Relaxed crystal structures

Na2HfO3 (C2/m), relaxed in HSE06:
{"group": "C2/m", "cell": {"a": 5.6, "b": 9.674, "c": 5.799, "beta": 109.32}, "sites": [["Hf", "4g", 0, 0.1675, 0], ["Na", "2b", 0, 0.5, 0], ["Na", "2c", 0, 0, 0.5], ["Na", "4h", 0, 0.6585, 0.5], ["O", "4i", 0.1991, 0, 0.2117], ["O", "8j", 0.2575, 0.3138, 0.2087]]}

K2HfO3 (Pnma), relaxed in HSE06:
{"group": "Pnma", "cell": {"a": 5.84, "b": 10.47, "c": 7.018}, "sites": [["K", "8d", 0.2656, 0.5864, 0.3829], ["Hf", "4c", 0.2779, 0.25, 0.3389], ["O", "4c", 0.3363, 0.25, 0.6048], ["O", "8d", 0.0159, 0.1229, 0.2697]]}

Rb2HfO3 (Pnma), relaxed in HSE06:
{"group": "Pnma", "cell": {"a": 5.856, "b": 10.801, "c": 7.428}, "sites": [["Rb", "8d", 0.252, 0.5876, 0.3895], ["Hf", "4c", 0.2534, 0.25, 0.3355], ["O", "4c", 0.2601, 0.25, 0.5914], ["O", "8d", 0.002, 0.1271, 0.2521]]}

Cs2HfO3 (Cmcm), relaxed in HSE06:
{"group": "Cmcm", "cell": {"a": 5.895, "b": 15.801, "c": 5.878}, "sites": [["Cs", "4c", 0, 0.6, 0.25], ["Cs", "4c", 0, 0.8883, 0.25], ["Hf", "4c", 0, 0.2735, 0.25], ["O", "4c", 0, 0.3931, 0.25], ["O", "8d", 0.25, 0.25, 0]]}
